Relaxed structures: I4/mmm ZrH2(101) on Im-3m W(110)

8 cells of ZrH2(101) on 11 of W(110), with [010] along [3-3-1]; the film is strained by +0.6% and −2.9% in the plane and +1.1% along its normal. The learned potential PET-MAD placed the film on the substrate, for up to three pairs of terminations. DFT then relaxed up to 6 Å on each side of the interface, with the rest of the substrate held and the rest of the film rigid, and the same atoms of each slab alone.

The interface (64 H, 66 W and 32 Zr atoms), relaxed in r2SCAN+rVV10:
162
Lattice="-6.3832 2.5792 0 -4.5594 -10.3168 0 0 0 36" pbc="T T F"
W -6.382 -9.024 6.512
W -10.03 -6.445 6.512
W -7.294 -6.445 6.512
W -4.559 -6.445 6.512
W -8.206 -3.866 6.512
W -5.47 -3.866 6.512
W -2.735 -3.866 6.512
W -6.382 -1.287 6.512
W -3.647 -1.287 6.512
W -0.911 -1.287 6.512
W -4.559 1.292 6.512
W -4.558 -10.315 8.663
W -8.206 -7.736 8.663
W -5.47 -7.736 8.663
W -9.118 -5.157 8.663
W -6.382 -5.157 8.663
W -3.646 -5.157 8.663
W -7.294 -2.578 8.663
W -4.558 -2.578 8.663
W -1.823 -2.578 8.663
W -5.47 0.001 8.663
W -2.734 0.001 8.663
W -6.383 -9.027 10.891
W -10.031 -6.448 10.891
W -7.295 -6.448 10.891
W -4.559 -6.448 10.891
W -8.207 -3.869 10.891
W -5.471 -3.869 10.891
W -2.736 -3.869 10.891
W -6.383 -1.29 10.891
W -3.647 -1.29 10.891
W -0.912 -1.29 10.891
W -4.559 1.29 10.891
W -8.207 -7.737 13.112
W -5.479 -7.725 13.121
W -9.128 -5.14 13.126
W -6.384 -5.139 13.134
W -3.648 -5.147 13.14
W -7.296 -2.573 13.146
W -4.558 -2.582 13.149
W -1.821 -2.584 13.144
W -5.47 -0.016 13.138
W -2.727 -0.014 13.128
W -6.377 2.573 13.119
W -6.358 -9.042 15.325
W -10.059 -6.43 15.316
W -7.313 -6.406 15.315
W -4.55 1.26 15.32
W -4.58 -6.429 15.383
W -5.484 -3.861 15.395
W -2.733 -3.871 15.402
W -8.229 -3.846 15.388
W -6.372 -1.296 15.405
W -3.624 -1.304 15.398
W -0.901 -1.308 15.392
W -8.208 -7.713 17.334
W -5.537 -7.71 17.556
W -9.232 -5.216 17.619
W -3.684 -5.16 17.623
W -7.33 -2.597 17.622
W -4.5 -2.571 17.614
W -2.627 0.112 17.616
W -6.308 2.548 17.587
W -6.509 -5.202 17.657
W -1.757 -2.542 17.652
W -5.391 -0.026 17.655
H -4.518 -4.096 19.143
H -4.017 -7.398 19.206
H -10.237 -7.907 19.409
H -7.131 -5.842 19.422
H -2.443 0.918 19.428
H -7.706 -2.687 19.484
H -1.937 -2.166 19.52
H -5.241 -0.686 19.46
Zr -8.126 -7.698 20.02
Zr -4.988 -9.004 20.18
Zr -5.247 -5.871 20.199
Zr -8.425 -4.452 20.203
Zr -2.695 -3.903 20.175
Zr -5.838 -2.569 20.204
Zr -3.313 -0.739 20.183
Zr -6.448 0.734 20.27
H -6.248 -7.548 20.929
H -9.373 -6.236 20.897
H -4.437 0.884 20.911
H -3.374 -5.663 20.987
H -6.516 -4.365 20.985
H -3.952 -2.494 20.995
H -7.136 -1.107 20.965
H -1.351 -0.41 20.962
H -5.048 -9.08 22.295
H -8.222 -7.799 22.262
H -5.466 -5.864 22.306
H -8.646 -4.589 22.306
H -2.743 -3.938 22.308
H -5.934 -2.638 22.329
H -3.226 -0.693 22.313
H -6.415 0.594 22.343
Zr -6.302 -7.608 22.998
Zr -9.474 -6.336 22.988
Zr -3.533 -5.699 23.032
Zr -6.721 -4.387 23.045
Zr -4.005 -2.456 23.036
Zr -7.201 -1.169 23.043
Zr -1.293 -0.506 23.026
Zr -4.469 0.793 23.011
H -4.374 -7.463 23.75
H -7.567 -6.156 23.743
H -2.557 0.951 23.744
H -4.802 -4.233 23.756
H -8.004 -2.94 23.758
H -2.086 -2.287 23.755
H -5.274 -0.989 23.755
H -5.75 2.234 23.752
H -6.45 -7.737 25.115
H -9.642 -6.447 25.115
H -3.715 -5.802 25.115
H -6.906 -4.513 25.115
H -4.171 -2.578 25.115
H -7.362 -1.288 25.115
H -1.435 -0.644 25.115
H -4.627 0.646 25.115
Zr -4.522 -7.569 25.825
Zr -7.714 -6.279 25.825
Zr -4.978 -4.345 25.825
Zr -8.169 -3.055 25.825
Zr -2.242 -2.411 25.825
Zr -5.434 -1.121 25.825
Zr -2.698 0.813 25.825
Zr -5.89 2.103 25.825
H -5.351 -9.341 26.605
H -8.543 -8.052 26.605
H -5.807 -6.117 26.605
H -8.999 -4.828 26.605
H -3.072 -4.183 26.605
H -6.263 -2.893 26.605
H -3.527 -0.959 26.605
H -6.719 0.331 26.605
H -4.786 -7.724 27.963
H -7.977 -6.435 27.963
H -5.242 -4.5 27.963
H -8.433 -3.211 27.963
H -2.506 -2.566 27.963
H -5.698 -1.276 27.963
H -2.962 0.658 27.963
H -6.154 1.948 27.963
Zr -5.612 -9.49 28.64
Zr -8.803 -8.2 28.64
Zr -6.068 -6.266 28.64
Zr -9.26 -4.976 28.64
Zr -3.332 -4.332 28.64
Zr -6.524 -3.042 28.64
Zr -3.788 -1.108 28.64
Zr -6.98 0.182 28.64
H -6.855 -8.009 29.509
H -10.046 -6.719 29.509
H -4.119 -6.074 29.509
H -7.311 -4.785 29.509
H -4.575 -2.851 29.509
H -7.767 -1.561 29.509
H -1.839 -0.916 29.509
H -5.031 0.373 29.509

The strained slab of I4/mmm ZrH2(101) alone (64 H and 32 Zr atoms), relaxed in r2SCAN+rVV10:
96
Lattice="-6.3832 2.5792 0 -4.5594 -10.3168 0 0 0 24" pbc="T T F"
H -6.709 -9.012 6.921
H -9.901 -7.722 6.921
H -3.973 -7.077 6.921
H -7.165 -5.788 6.921
H -4.429 -3.853 6.921
H -7.621 -2.564 6.921
H -1.694 -1.919 6.921
H -4.885 -0.629 6.921
Zr -4.766 -8.815 7.8
Zr -7.958 -7.525 7.8
Zr -5.222 -5.591 7.8
Zr -8.414 -4.301 7.8
Zr -2.487 -3.657 7.8
Zr -5.678 -2.367 7.8
Zr -2.942 -0.433 7.8
Zr -6.134 0.857 7.8
H -6.033 -7.36 8.465
H -9.225 -6.071 8.465
H -3.297 -5.426 8.465
H -6.489 -4.136 8.465
H -3.753 -2.202 8.465
H -6.945 -0.912 8.465
H -1.018 -0.268 8.465
H -4.209 1.022 8.465
H -4.916 -8.978 9.825
H -8.107 -7.689 9.825
H -5.372 -5.754 9.825
H -8.563 -4.465 9.825
H -2.636 -3.82 9.825
H -5.828 -2.53 9.825
H -3.092 -0.596 9.825
H -6.284 0.694 9.825
Zr -6.199 -7.531 10.598
Zr -9.39 -6.242 10.598
Zr -3.463 -5.597 10.598
Zr -6.654 -4.307 10.598
Zr -3.919 -2.373 10.598
Zr -7.111 -1.083 10.598
Zr -1.183 -0.438 10.598
Zr -4.375 0.851 10.598
H -7.022 -9.3 11.314
H -10.213 -8.01 11.314
H -4.286 -7.366 11.314
H -7.478 -6.076 11.314
H -4.742 -4.142 11.314
H -7.934 -2.852 11.314
H -2.006 -2.207 11.314
H -5.198 -0.918 11.314
H -6.448 -7.684 12.672
H -9.64 -6.395 12.672
H -3.713 -5.75 12.672
H -6.904 -4.46 12.672
H -4.168 -2.526 12.672
H -7.36 -1.236 12.672
H -1.433 -0.592 12.672
H -4.624 0.698 12.672
Zr -4.52 -7.517 13.382
Zr -7.711 -6.227 13.382
Zr -4.976 -4.293 13.382
Zr -8.167 -3.003 13.382
Zr -2.24 -2.358 13.382
Zr -5.432 -1.069 13.382
Zr -2.696 0.865 13.382
Zr -5.888 2.155 13.382
H -5.349 -9.289 14.162
H -8.541 -8 14.162
H -5.805 -6.065 14.162
H -8.997 -4.776 14.162
H -3.069 -4.131 14.162
H -6.261 -2.841 14.162
H -3.525 -0.907 14.162
H -6.717 0.383 14.162
H -4.784 -7.672 15.52
H -7.975 -6.383 15.52
H -5.239 -4.448 15.52
H -8.431 -3.159 15.52
H -2.504 -2.514 15.52
H -5.696 -1.224 15.52
H -2.96 0.71 15.52
H -6.151 2 15.52
Zr -5.61 -9.438 16.197
Zr -8.801 -8.148 16.197
Zr -6.066 -6.214 16.197
Zr -9.257 -4.924 16.197
Zr -3.33 -4.279 16.197
Zr -6.522 -2.99 16.197
Zr -3.786 -1.055 16.197
Zr -6.978 0.234 16.197
H -6.853 -7.957 17.066
H -10.044 -6.667 17.066
H -4.117 -6.022 17.066
H -7.309 -4.733 17.066
H -4.573 -2.798 17.066
H -7.764 -1.509 17.066
H -1.837 -0.864 17.066
H -5.029 0.426 17.066
